Relaxed structures from a DFT study of In in place of Al at the 180° domain wall on (10-10) in wurtzite AlN

They can include metastable forms and reference structures, such as a clean host or a free molecule. Learned potentials proposed many of the starting structures, and made any amorphous part.

The defect with the wall at one place (Al107InN108), relaxed in r2SCAN+rVV10:
216
Lattice="9.9454 0 0 0 9.3111 0 -0.0006 1.5534 24.2525" pbc="T T T"
N 2.711 2.242 0.943
Al 4.63 2.242 0.95
N 7.683 2.242 0.946
N 2.711 5.346 0.946
N 2.711 8.45 0.943
Al 4.631 8.45 0.95
N 7.683 8.449 0.946
Al 9.602 2.241 0.954
Al 4.631 5.346 0.953
N 7.681 5.346 0.952
Al 9.601 5.346 0.963
Al 9.602 8.45 0.954
N 0.241 0.69 1.818
Al 2.128 0.69 1.805
N 5.213 0.69 1.816
Al 7.101 0.69 1.806
N 0.241 3.792 1.821
Al 2.129 3.793 1.806
N 5.213 3.793 1.817
Al 7.1 3.793 1.808
N 0.242 6.899 1.821
Al 2.129 6.898 1.806
N 5.213 6.899 1.817
Al 7.1 6.898 1.808
N 2.72 0.691 3.603
Al 4.616 0.69 3.61
N 7.693 0.69 3.604
Al 9.589 0.691 3.611
N 2.72 3.793 3.603
Al 4.616 3.793 3.611
N 7.693 3.793 3.605
Al 9.589 3.792 3.613
N 2.72 6.898 3.604
Al 4.616 6.898 3.611
N 7.693 6.898 3.605
Al 9.589 6.899 3.613
N 0.234 2.241 4.498
Al 2.13 2.242 4.49
N 5.207 2.242 4.498
Al 7.102 2.242 4.491
N 0.234 5.345 4.497
Al 2.13 5.345 4.489
N 5.207 5.345 4.497
Al 7.102 5.346 4.49
N 5.207 8.45 4.497
N 0.234 8.45 4.497
Al 2.13 8.45 4.489
Al 7.102 8.45 4.491
N 2.728 2.242 6.284
Al 4.615 2.242 6.296
N 7.7 2.242 6.285
Al 9.587 2.242 6.295
N 2.728 5.345 6.283
Al 4.615 5.345 6.295
N 7.7 5.346 6.284
Al 9.587 5.345 6.293
N 2.728 8.45 6.283
Al 4.615 8.45 6.295
N 7.7 8.45 6.284
Al 9.588 8.45 6.294
Al 2.145 0.69 7.15
Al 2.145 3.794 7.149
N 0.227 6.898 7.148
Al 2.146 6.898 7.146
Al 7.116 6.898 7.148
N 0.225 0.69 7.154
N 5.197 0.69 7.157
Al 7.117 0.69 7.151
N 0.225 3.794 7.153
N 5.197 3.794 7.156
Al 7.117 3.794 7.15
N 5.196 6.898 7.154
Al 0.323 0.69 9.029
N 2.243 0.69 9.027
Al 5.295 0.69 9.034
N 7.215 0.69 9.028
Al 0.323 3.795 9.029
N 2.243 3.795 9.027
Al 5.296 3.794 9.033
N 7.215 3.794 9.027
Al 0.323 6.898 9.022
N 2.243 6.898 9.024
Al 5.295 6.898 9.031
N 7.213 6.898 9.024
Al 2.824 2.242 9.888
N 4.712 2.242 9.9
Al 7.797 2.242 9.888
N 9.684 2.242 9.891
Al 2.825 5.347 9.887
N 4.712 5.347 9.898
Al 7.796 5.348 9.886
N 9.684 5.35 9.888
Al 2.825 8.448 9.887
N 4.712 8.449 9.898
Al 7.796 8.448 9.886
N 9.684 8.445 9.888
Al 0.336 2.243 11.682
N 2.232 2.243 11.686
Al 5.312 2.243 11.694
N 7.207 2.243 11.688
N 2.235 5.35 11.685
Al 5.311 5.348 11.691
Al 0.34 5.356 11.676
N 7.204 5.35 11.682
Al 0.34 8.441 11.676
N 2.235 8.446 11.685
Al 5.311 8.448 11.691
N 7.204 8.446 11.682
N 9.693 3.81 12.548
N 9.693 9.987 12.548
Al 2.821 3.796 12.576
N 4.717 3.797 12.579
Al 7.795 3.8 12.573
Al 2.822 6.898 12.584
N 4.72 6.898 12.586
Al 7.792 6.898 12.58
N 9.693 6.898 12.581
Al 2.821 10 12.576
N 4.717 10 12.579
Al 7.795 9.996 12.573
Al 0.337 3.811 14.33
Al 0.337 9.986 14.33
N 2.238 3.791 14.375
Al 5.313 3.807 14.367
N 7.198 3.813 14.363
Al 0.335 6.898 14.375
N 2.232 6.898 14.378
Al 5.31 6.898 14.378
N 7.209 6.898 14.374
N 2.238 10.005 14.375
Al 5.313 9.989 14.367
N 7.198 9.984 14.363
N 9.627 2.243 15.08
Al 2.877 2.243 15.249
Al 7.757 2.243 15.238
N 4.766 2.243 15.257
Al 2.82 5.345 15.275
N 4.716 5.348 15.276
Al 7.796 5.348 15.274
N 9.699 5.342 15.277
N 4.716 8.448 15.275
Al 7.796 8.449 15.274
Al 2.82 8.451 15.275
N 9.699 8.454 15.276
In 0.336 2.244 17.066
N 2.448 2.243 17.068
Al 5.314 2.243 17.07
N 7.233 2.243 17.068
N 2.239 5.343 17.073
Al 0.338 5.376 17.079
Al 5.313 5.359 17.066
N 7.197 5.361 17.06
Al 0.338 8.422 17.079
Al 5.312 8.438 17.066
N 7.197 8.436 17.06
N 2.24 8.454 17.073
Al 2.879 3.815 17.981
N 4.766 3.809 17.98
Al 7.757 3.823 17.987
Al 2.822 6.898 17.972
N 4.715 6.898 17.973
Al 7.8 6.899 17.968
N 9.694 6.899 17.979
Al 2.879 9.982 17.981
N 4.766 9.988 17.98
Al 7.757 9.974 17.987
N 9.626 3.952 18.069
N 9.626 9.846 18.069
Al 0.335 3.823 19.805
N 2.238 3.799 19.761
Al 5.312 3.798 19.782
N 7.198 3.797 19.787
Al 0.33 6.899 19.777
N 2.231 6.899 19.765
Al 5.309 6.899 19.766
N 7.21 6.899 19.764
Al 0.335 9.975 19.805
N 2.239 9.999 19.761
Al 5.312 9.999 19.782
N 7.198 10 19.787
Al 2.823 2.243 20.654
N 4.716 2.243 20.664
Al 7.8 2.243 20.661
N 9.699 2.243 20.664
Al 2.825 5.351 20.661
N 4.718 5.351 20.667
Al 7.8 5.351 20.667
N 9.693 5.363 20.698
Al 2.825 8.447 20.661
N 4.718 8.446 20.667
Al 7.8 8.447 20.667
N 9.693 8.435 20.698
N 2.226 2.243 22.449
Al 0.338 2.243 22.467
Al 5.312 2.243 22.462
N 7.2 2.243 22.455
N 2.228 5.348 22.455
Al 5.311 5.349 22.465
N 7.198 5.35 22.459
Al 0.341 5.353 22.483
Al 0.34 8.445 22.483
N 2.228 8.45 22.455
Al 5.311 8.449 22.465
N 7.198 8.448 22.459
Al 2.811 3.794 23.318
N 4.73 3.795 23.324
Al 7.782 3.796 23.322
N 9.703 3.794 23.33
Al 2.812 6.899 23.323
N 4.729 6.899 23.329
Al 7.783 6.899 23.328
N 9.703 6.899 23.346
Al 2.811 10.004 23.318
N 4.73 10.003 23.324
Al 7.782 10.002 23.322
N 9.703 10.003 23.331

The defect with the wall at one place (Al107InN108), relaxed in r2SCAN+rVV10:
216
Lattice="9.9454 0 0 0 9.3111 0 -0.0006 1.5534 24.2525" pbc="T T T"
N 2.727 2.241 0.932
Al 4.645 2.241 0.939
N 7.697 2.241 0.932
Al 9.616 2.241 0.93
N 2.726 5.345 0.936
Al 4.645 5.345 0.942
N 7.698 5.344 0.935
Al 9.618 5.344 0.938
N 2.726 8.449 0.936
Al 4.645 8.449 0.942
N 7.698 8.449 0.935
Al 9.618 8.449 0.938
N 0.256 0.694 1.796
Al 2.144 0.691 1.794
N 5.228 0.69 1.806
Al 7.115 0.691 1.795
N 0.256 3.788 1.796
Al 2.144 3.791 1.794
N 5.228 3.792 1.807
Al 7.115 3.792 1.795
N 0.257 6.897 1.8
Al 2.143 6.897 1.796
N 5.228 6.897 1.809
Al 7.116 6.897 1.797
N 2.736 0.693 3.59
Al 4.63 0.692 3.599
N 7.705 0.693 3.594
Al 9.6 0.699 3.584
N 2.736 3.789 3.59
Al 4.63 3.791 3.599
N 7.705 3.79 3.593
Al 9.6 3.784 3.584
N 2.733 6.897 3.596
Al 4.628 6.897 3.602
N 7.708 6.897 3.595
Al 9.604 6.897 3.59
N 0.247 2.241 4.489
Al 2.148 2.241 4.488
N 5.22 2.241 4.495
Al 7.119 2.241 4.492
N 0.248 5.33 4.456
Al 2.145 5.339 4.481
N 5.223 5.343 4.487
Al 7.12 5.343 4.484
N 0.247 8.464 4.456
Al 2.145 8.454 4.481
N 5.223 8.451 4.487
Al 7.12 8.45 4.484
Al 9.603 5.329 6.239
Al 9.603 8.465 6.238
N 2.731 2.241 6.283
Al 4.63 2.241 6.287
N 7.708 2.241 6.287
Al 9.605 2.241 6.284
N 2.742 5.327 6.271
Al 4.627 5.332 6.276
N 7.702 5.348 6.283
N 7.702 8.445 6.283
N 2.742 8.467 6.271
Al 4.627 8.462 6.276
N 0.314 6.897 6.988
Al 2.184 6.897 7.146
N 0.241 0.685 7.185
Al 2.144 0.691 7.182
N 5.224 0.691 7.184
Al 7.12 0.689 7.184
N 0.241 3.797 7.185
Al 2.144 3.792 7.182
N 5.224 3.791 7.184
Al 7.12 3.794 7.184
N 5.175 6.897 7.165
Al 7.063 6.897 7.158
N 2.743 0.704 8.968
Al 4.628 0.702 8.974
N 7.701 0.685 8.981
Al 9.602 0.719 8.987
N 2.743 3.779 8.969
Al 4.628 3.781 8.974
N 7.7 3.797 8.981
Al 9.602 3.765 8.987
N 2.707 6.897 8.977
Al 4.626 6.897 8.979
N 7.492 6.897 8.977
In 9.605 6.898 8.974
N 0.246 2.241 9.887
Al 2.14 2.242 9.876
N 5.224 2.241 9.882
Al 7.118 2.241 9.881
Al 2.183 5.317 9.895
N 5.174 5.331 9.888
Al 7.061 5.326 9.889
Al 2.183 8.477 9.896
N 5.174 8.463 9.888
Al 7.061 8.469 9.889
N 0.314 5.189 9.977
N 0.314 8.606 9.977
N 2.73 2.242 11.672
Al 4.631 2.242 11.675
N 7.709 2.242 11.673
Al 9.609 2.242 11.685
N 2.741 5.343 11.695
Al 4.628 5.342 11.691
N 7.701 5.342 11.669
Al 9.605 5.317 11.713
N 2.741 8.452 11.695
Al 4.628 8.453 11.691
N 7.701 8.453 11.669
Al 9.605 8.477 11.713
N 0.247 3.778 12.606
Al 2.139 3.79 12.575
N 5.221 3.789 12.575
Al 7.115 3.79 12.569
N 0.241 6.897 12.572
Al 2.139 6.897 12.569
N 5.224 6.897 12.572
Al 7.117 6.897 12.562
N 0.246 10.017 12.606
Al 2.139 10.005 12.575
N 5.221 10.005 12.575
Al 7.115 10.005 12.569
N 2.742 3.791 14.367
Al 4.628 3.792 14.373
N 7.712 3.793 14.363
Al 9.599 3.788 14.391
N 2.739 6.897 14.363
Al 4.628 6.898 14.37
N 7.714 6.898 14.357
Al 9.601 6.897 14.376
N 2.742 10.004 14.367
Al 4.629 10.003 14.373
N 7.712 10.002 14.363
Al 9.599 10.008 14.391
Al 2.156 2.242 15.236
N 5.21 2.242 15.237
Al 7.127 2.242 15.231
N 0.237 5.346 15.239
Al 2.157 5.345 15.23
N 5.21 5.346 15.233
Al 7.129 5.347 15.226
N 0.237 8.449 15.239
Al 2.157 8.45 15.229
N 5.21 8.449 15.232
Al 7.129 8.449 15.226
N 0.236 2.242 15.255
Al 0.339 2.242 17.124
N 2.258 2.242 17.113
Al 5.309 2.242 17.114
N 7.229 2.242 17.107
Al 0.337 5.347 17.115
N 2.257 5.346 17.107
Al 5.309 5.346 17.111
N 7.229 5.346 17.104
Al 0.337 8.449 17.115
N 2.257 8.45 17.107
Al 5.309 8.449 17.11
N 7.229 8.449 17.104
Al 2.84 3.795 17.969
N 4.726 3.795 17.978
Al 7.811 3.795 17.966
N 9.698 3.796 17.982
Al 2.839 6.898 17.967
N 4.726 6.898 17.977
Al 7.811 6.898 17.965
N 9.698 6.898 17.979
Al 2.84 10 17.969
N 4.726 10 17.978
Al 7.811 10.001 17.966
N 9.698 9.999 17.982
Al 0.351 3.795 19.774
N 2.247 3.795 19.766
Al 5.324 3.795 19.772
N 7.219 3.795 19.764
Al 0.351 6.898 19.772
N 2.247 6.898 19.765
Al 5.323 6.898 19.771
N 7.219 6.898 19.763
Al 0.351 10 19.774
N 2.247 10.001 19.766
Al 5.324 10.001 19.772
N 7.219 10.001 19.764
Al 7.81 2.242 20.65
Al 2.837 2.242 20.651
N 4.733 2.242 20.657
N 9.705 2.242 20.657
Al 2.837 5.347 20.651
N 4.733 5.347 20.658
Al 7.81 5.347 20.65
N 9.705 5.347 20.658
Al 2.837 8.449 20.652
N 4.733 8.45 20.659
Al 7.809 8.45 20.651
N 9.705 8.449 20.659
N 2.239 2.242 22.445
N 7.211 2.242 22.443
N 2.239 5.347 22.445
N 7.211 5.347 22.444
N 2.239 8.45 22.446
N 7.211 8.45 22.445
Al 0.352 2.242 22.454
Al 5.324 2.242 22.455
Al 0.352 5.347 22.454
Al 5.324 5.347 22.455
Al 0.352 8.45 22.456
Al 5.324 8.45 22.456
Al 2.824 3.795 23.309
N 4.743 3.794 23.315
Al 7.793 3.794 23.307
N 9.712 3.794 23.309
Al 2.823 6.898 23.311
N 4.742 6.898 23.317
Al 7.795 6.898 23.31
N 9.714 6.898 23.315
Al 2.823 10.002 23.311
N 4.742 10.002 23.317
Al 7.794 10.002 23.31
N 9.714 10.002 23.314

The defect with the wall at one place (Al107InN108), relaxed in r2SCAN+rVV10:
216
Lattice="9.9454 0 0 0 9.3111 0 -0.0006 1.5534 24.2525" pbc="T T T"
N 2.713 2.242 0.936
Al 4.632 2.242 0.941
N 7.685 2.242 0.936
Al 9.604 2.242 0.94
N 2.713 5.347 0.936
Al 4.632 5.346 0.942
N 7.685 5.347 0.936
Al 9.604 5.347 0.941
N 2.713 8.45 0.937
Al 4.632 8.45 0.943
N 7.685 8.45 0.938
Al 9.604 8.45 0.943
N 0.243 0.691 1.806
Al 2.13 0.691 1.797
N 5.216 0.691 1.808
Al 7.103 0.69 1.798
N 0.244 3.794 1.801
Al 2.13 3.794 1.794
N 5.216 3.794 1.806
Al 7.102 3.794 1.795
N 0.243 6.898 1.806
Al 2.13 6.898 1.797
N 5.216 6.898 1.808
Al 7.103 6.898 1.798
N 2.723 0.691 3.595
Al 4.619 0.691 3.602
N 7.696 0.691 3.596
Al 9.591 0.691 3.6
N 2.724 3.794 3.591
Al 4.619 3.794 3.599
N 7.695 3.794 3.592
Al 9.59 3.794 3.592
N 2.723 6.898 3.595
Al 4.619 6.898 3.602
N 7.696 6.898 3.596
Al 9.591 6.897 3.6
N 0.237 2.247 4.479
Al 2.133 2.244 4.479
N 5.209 2.244 4.487
Al 7.104 2.244 4.48
N 0.237 5.342 4.479
Al 2.133 5.344 4.479
N 5.209 5.345 4.487
Al 7.104 5.345 4.48
N 0.235 8.45 4.484
Al 2.131 8.45 4.479
N 5.211 8.45 4.488
Al 7.107 8.45 4.484
N 2.733 2.248 6.274
Al 4.618 2.247 6.285
N 7.702 2.245 6.274
Al 9.59 2.249 6.273
N 2.733 5.341 6.274
Al 4.618 5.342 6.285
N 7.702 5.344 6.274
Al 9.59 5.339 6.273
N 2.733 8.45 6.272
Al 4.618 8.45 6.284
N 7.704 8.45 6.282
Al 9.593 8.45 6.284
N 0.24 0.704 7.116
Al 2.155 0.693 7.134
N 5.194 0.693 7.144
Al 7.115 0.695 7.141
N 0.224 3.794 7.15
Al 2.145 3.794 7.146
Al 7.12 3.795 7.147
N 0.24 6.885 7.115
Al 2.155 6.896 7.134
N 5.194 6.896 7.144
Al 7.115 6.894 7.141
N 5.2 3.794 7.153
Al 0.318 0.709 8.982
N 2.243 0.687 9.02
Al 5.296 0.704 9.022
N 7.2 0.71 9.017
Al 0.318 3.795 9.029
N 2.236 3.795 9.027
Al 5.296 3.795 9.032
N 7.217 3.795 9.025
Al 0.318 6.881 8.982
N 2.243 6.902 9.02
Al 5.296 6.885 9.022
N 7.2 6.879 9.017
N 9.612 8.45 9.699
Al 2.818 2.241 9.891
N 4.704 2.246 9.902
Al 7.795 2.245 9.894
N 9.687 2.239 9.904
Al 2.818 5.348 9.891
N 4.704 5.343 9.902
Al 7.795 5.344 9.894
N 9.687 5.351 9.904
Al 2.874 8.45 9.862
N 4.753 8.45 9.883
Al 7.754 8.45 9.855
N 2.236 2.239 11.696
Al 0.337 2.272 11.708
Al 5.311 2.255 11.695
N 7.193 2.258 11.686
Al 0.337 5.318 11.708
Al 5.311 5.334 11.695
N 7.193 5.332 11.686
N 2.236 5.351 11.696
In 0.333 8.45 11.689
N 2.443 8.45 11.689
Al 5.313 8.45 11.698
N 7.229 8.45 11.693
Al 2.816 3.795 12.595
N 4.711 3.795 12.597
Al 7.794 3.795 12.592
N 9.691 3.795 12.602
Al 2.873 6.879 12.603
N 4.761 6.885 12.603
Al 7.752 6.871 12.611
Al 2.873 10.021 12.603
N 4.761 10.016 12.603
Al 7.752 10.03 12.611
N 9.622 0.846 12.691
N 9.622 6.743 12.691
Al 0.328 3.795 14.399
N 2.228 3.795 14.389
Al 5.306 3.795 14.389
N 7.206 3.795 14.388
Al 0.333 6.871 14.427
N 2.235 6.895 14.384
Al 5.309 6.895 14.405
N 7.195 6.896 14.41
Al 0.333 10.03 14.427
N 2.235 10.005 14.384
Al 5.31 10.005 14.405
N 7.195 10.005 14.41
Al 2.819 2.247 15.289
N 4.715 2.247 15.29
Al 7.794 2.247 15.296
N 9.69 2.259 15.321
Al 2.819 5.343 15.289
N 4.715 5.342 15.29
Al 7.794 5.343 15.296
N 9.69 5.331 15.321
Al 2.817 8.45 15.283
N 4.712 8.45 15.288
Al 7.794 8.45 15.29
N 9.696 8.45 15.287
Al 0.335 2.25 17.099
N 2.233 2.244 17.082
Al 5.305 2.245 17.082
N 7.202 2.246 17.085
Al 0.335 5.34 17.099
N 2.232 5.346 17.082
Al 5.305 5.345 17.082
N 7.202 5.345 17.085
Al 0.333 8.451 17.084
N 2.23 8.451 17.077
Al 5.307 8.451 17.079
N 7.205 8.451 17.082
Al 2.822 3.795 17.977
N 4.718 3.795 17.978
Al 7.793 3.795 17.981
N 9.69 3.795 17.994
Al 2.821 6.9 17.973
N 4.718 6.899 17.974
Al 7.793 6.898 17.975
N 9.691 6.899 17.979
Al 2.821 10.002 17.973
N 4.718 10.002 17.974
Al 7.793 10.003 17.975
N 9.691 10.002 17.979
Al 0.334 3.795 19.779
N 2.233 3.795 19.768
Al 5.306 3.795 19.769
N 7.203 3.795 19.771
Al 0.333 6.9 19.77
N 2.232 6.899 19.765
Al 5.306 6.899 19.766
N 7.204 6.899 19.767
Al 0.333 10.002 19.77
N 2.232 10.002 19.765
Al 5.306 10.003 19.766
N 7.204 10.003 19.766
Al 2.825 2.243 20.655
N 4.719 2.243 20.66
Al 7.797 2.243 20.656
N 9.691 2.241 20.664
Al 2.825 5.348 20.655
N 4.719 5.348 20.66
Al 7.797 5.348 20.656
N 9.692 5.349 20.664
Al 2.824 8.451 20.654
N 4.719 8.451 20.659
Al 7.797 8.451 20.654
N 9.691 8.451 20.662
N 2.226 2.243 22.447
N 7.198 2.243 22.448
N 2.226 5.348 22.447
N 7.198 5.348 22.448
N 2.226 8.451 22.446
N 7.198 8.451 22.447
Al 0.338 2.242 22.459
Al 5.311 2.243 22.457
Al 0.338 5.348 22.459
Al 5.311 5.348 22.457
Al 0.338 8.451 22.458
Al 5.311 8.451 22.456
Al 2.81 3.795 23.312
N 4.729 3.795 23.317
Al 7.782 3.795 23.312
N 9.701 3.795 23.317
Al 2.81 6.9 23.312
N 4.729 6.9 23.317
Al 7.782 6.9 23.312
N 9.701 6.9 23.318
Al 2.81 10.003 23.313
N 4.729 10.003 23.318
Al 7.782 10.003 23.313
N 9.701 10.002 23.319

The defect with the wall at one place (Al107InN108), relaxed in r2SCAN+rVV10:
216
Lattice="9.9454 0 0 0 9.3111 0 -0.0006 1.5534 24.2525" pbc="T T T"
N 2.714 2.241 0.935
Al 4.633 2.242 0.941
N 7.686 2.242 0.937
Al 9.606 2.241 0.939
N 2.714 5.346 0.935
Al 4.633 5.346 0.941
N 7.686 5.346 0.937
Al 9.606 5.347 0.94
N 2.714 8.449 0.936
Al 4.633 8.449 0.942
N 7.686 8.449 0.938
Al 9.606 8.449 0.942
N 0.246 0.69 1.804
Al 2.133 0.69 1.796
N 5.218 0.69 1.808
Al 7.105 0.69 1.799
N 0.246 3.794 1.799
Al 2.133 3.794 1.794
N 5.218 3.794 1.806
Al 7.104 3.794 1.796
N 0.246 6.897 1.805
Al 2.133 6.897 1.797
N 5.218 6.897 1.808
Al 7.105 6.898 1.799
N 2.727 0.691 3.593
Al 4.621 0.69 3.601
N 7.699 0.691 3.596
Al 9.594 0.691 3.596
N 2.728 3.794 3.589
Al 4.621 3.794 3.599
N 7.698 3.794 3.593
Al 9.592 3.794 3.588
N 2.727 6.897 3.593
Al 4.621 6.898 3.601
N 7.699 6.897 3.596
Al 9.594 6.897 3.596
N 0.241 2.247 4.476
Al 2.14 2.245 4.481
N 5.214 2.243 4.488
Al 7.111 2.243 4.486
N 0.241 5.341 4.476
Al 2.14 5.343 4.481
N 5.214 5.345 4.488
Al 7.111 5.345 4.486
N 0.242 8.45 4.479
Al 2.14 8.45 4.483
N 5.215 8.45 4.489
Al 7.113 8.45 4.488
N 2.732 2.248 6.272
Al 4.628 2.244 6.282
N 7.7 2.245 6.279
Al 9.598 2.253 6.264
N 2.732 5.341 6.272
Al 4.628 5.345 6.282
N 7.7 5.343 6.279
Al 9.598 5.336 6.264
N 2.73 8.45 6.277
Al 4.629 8.45 6.282
N 7.705 8.45 6.282
Al 9.604 8.45 6.271
N 0.245 0.707 7.136
N 0.245 6.881 7.136
Al 2.14 0.697 7.157
N 5.221 0.691 7.173
Al 7.113 0.691 7.169
N 0.241 3.794 7.174
Al 2.138 3.794 7.168
N 5.214 3.794 7.178
Al 7.109 3.794 7.173
Al 2.14 6.892 7.157
N 5.221 6.898 7.173
Al 7.113 6.897 7.169
N 2.754 0.706 8.944
Al 9.599 0.713 8.922
N 2.754 6.882 8.944
Al 9.599 6.876 8.922
Al 4.634 0.696 8.97
N 7.71 0.694 8.969
N 2.73 3.794 8.966
Al 4.617 3.794 8.974
N 7.708 3.794 8.969
Al 9.596 3.794 8.975
Al 4.634 6.893 8.97
N 7.71 6.895 8.969
N 0.298 8.45 9.637
N 0.231 2.239 9.843
Al 2.155 2.238 9.833
N 5.2 2.246 9.841
Al 7.12 2.246 9.842
N 5.2 5.343 9.841
Al 7.12 5.343 9.842
N 0.231 5.35 9.843
Al 2.155 5.351 9.833
Al 2.2 8.45 9.79
N 5.213 8.45 9.842
Al 7.125 8.45 9.841
N 2.246 2.241 11.715
Al 0.326 2.276 11.729
Al 5.29 2.255 11.721
N 7.194 2.259 11.718
Al 0.326 5.313 11.729
N 2.246 5.348 11.715
Al 5.29 5.335 11.721
N 7.194 5.33 11.718
In 0.218 8.45 11.72
N 2.411 8.45 11.66
Al 5.282 8.45 11.724
N 7.242 8.45 11.734
Al 2.818 3.795 12.589
N 4.7 3.795 12.601
Al 7.795 3.795 12.591
N 9.681 3.795 12.605
Al 2.854 6.893 12.579
N 4.739 6.887 12.607
Al 7.742 6.86 12.622
Al 2.854 10.008 12.579
N 4.74 10.014 12.607
Al 7.742 10.04 12.622
N 9.605 0.865 12.707
N 9.605 6.725 12.707
Al 0.325 3.795 14.405
N 2.221 3.795 14.386
Al 5.304 3.795 14.395
N 7.201 3.795 14.392
Al 0.331 6.869 14.437
N 2.229 6.898 14.377
Al 5.298 6.895 14.41
N 7.182 6.895 14.419
Al 0.331 10.031 14.437
N 2.229 10.003 14.377
Al 5.298 10.005 14.41
N 7.182 10.006 14.42
Al 2.811 2.246 15.284
N 4.707 2.248 15.291
Al 7.786 2.248 15.3
N 9.683 2.26 15.325
Al 2.811 5.344 15.284
N 4.707 5.341 15.292
Al 7.786 5.342 15.3
N 9.683 5.33 15.325
Al 2.808 8.45 15.28
N 4.703 8.45 15.29
Al 7.783 8.45 15.293
N 9.687 8.45 15.287
Al 0.33 2.25 17.102
N 2.228 2.243 17.08
Al 5.3 2.245 17.084
N 7.196 2.246 17.089
Al 0.33 5.34 17.102
N 2.228 5.346 17.08
Al 5.299 5.345 17.084
N 7.196 5.344 17.09
Al 0.327 8.45 17.086
N 2.224 8.45 17.075
Al 5.301 8.45 17.081
N 7.199 8.45 17.086
Al 2.818 3.795 17.975
N 4.713 3.795 17.979
Al 7.788 3.795 17.984
N 9.685 3.795 17.996
Al 2.816 6.899 17.972
N 4.713 6.899 17.974
Al 7.788 6.898 17.977
N 9.685 6.899 17.98
Al 2.816 10.002 17.972
N 4.713 10.002 17.974
Al 7.788 10.003 17.977
N 9.685 10.002 17.98
Al 0.331 3.795 19.78
N 2.229 3.795 19.767
Al 5.302 3.795 19.77
N 7.2 3.795 19.773
Al 0.33 6.9 19.771
N 2.229 6.899 19.764
Al 5.303 6.899 19.767
N 7.201 6.899 19.769
Al 0.33 10.002 19.771
N 2.229 10.002 19.764
Al 5.303 10.002 19.767
N 7.201 10.003 19.768
Al 2.822 2.242 20.654
N 4.716 2.242 20.66
Al 7.794 2.242 20.657
N 9.689 2.241 20.665
Al 2.822 5.348 20.654
N 4.716 5.348 20.66
Al 7.794 5.348 20.657
N 9.689 5.349 20.665
Al 2.822 8.451 20.653
N 4.716 8.451 20.659
Al 7.794 8.451 20.656
N 9.689 8.451 20.662
N 2.225 2.243 22.447
N 7.197 2.243 22.449
N 2.225 5.347 22.447
N 7.197 5.348 22.449
N 2.225 8.451 22.446
N 7.197 8.451 22.448
Al 0.338 2.242 22.459
Al 5.31 2.243 22.457
Al 0.338 5.348 22.459
Al 5.31 5.347 22.457
Al 0.337 8.451 22.457
Al 5.31 8.451 22.456
Al 2.81 3.795 23.311
N 4.729 3.795 23.317
Al 7.781 3.795 23.313
N 9.701 3.795 23.316
Al 2.81 6.899 23.312
N 4.729 6.899 23.317
Al 7.781 6.899 23.313
N 9.701 6.9 23.317
Al 2.81 10.002 23.312
N 4.729 10.002 23.318
Al 7.782 10.002 23.314
N 9.701 10.002 23.319
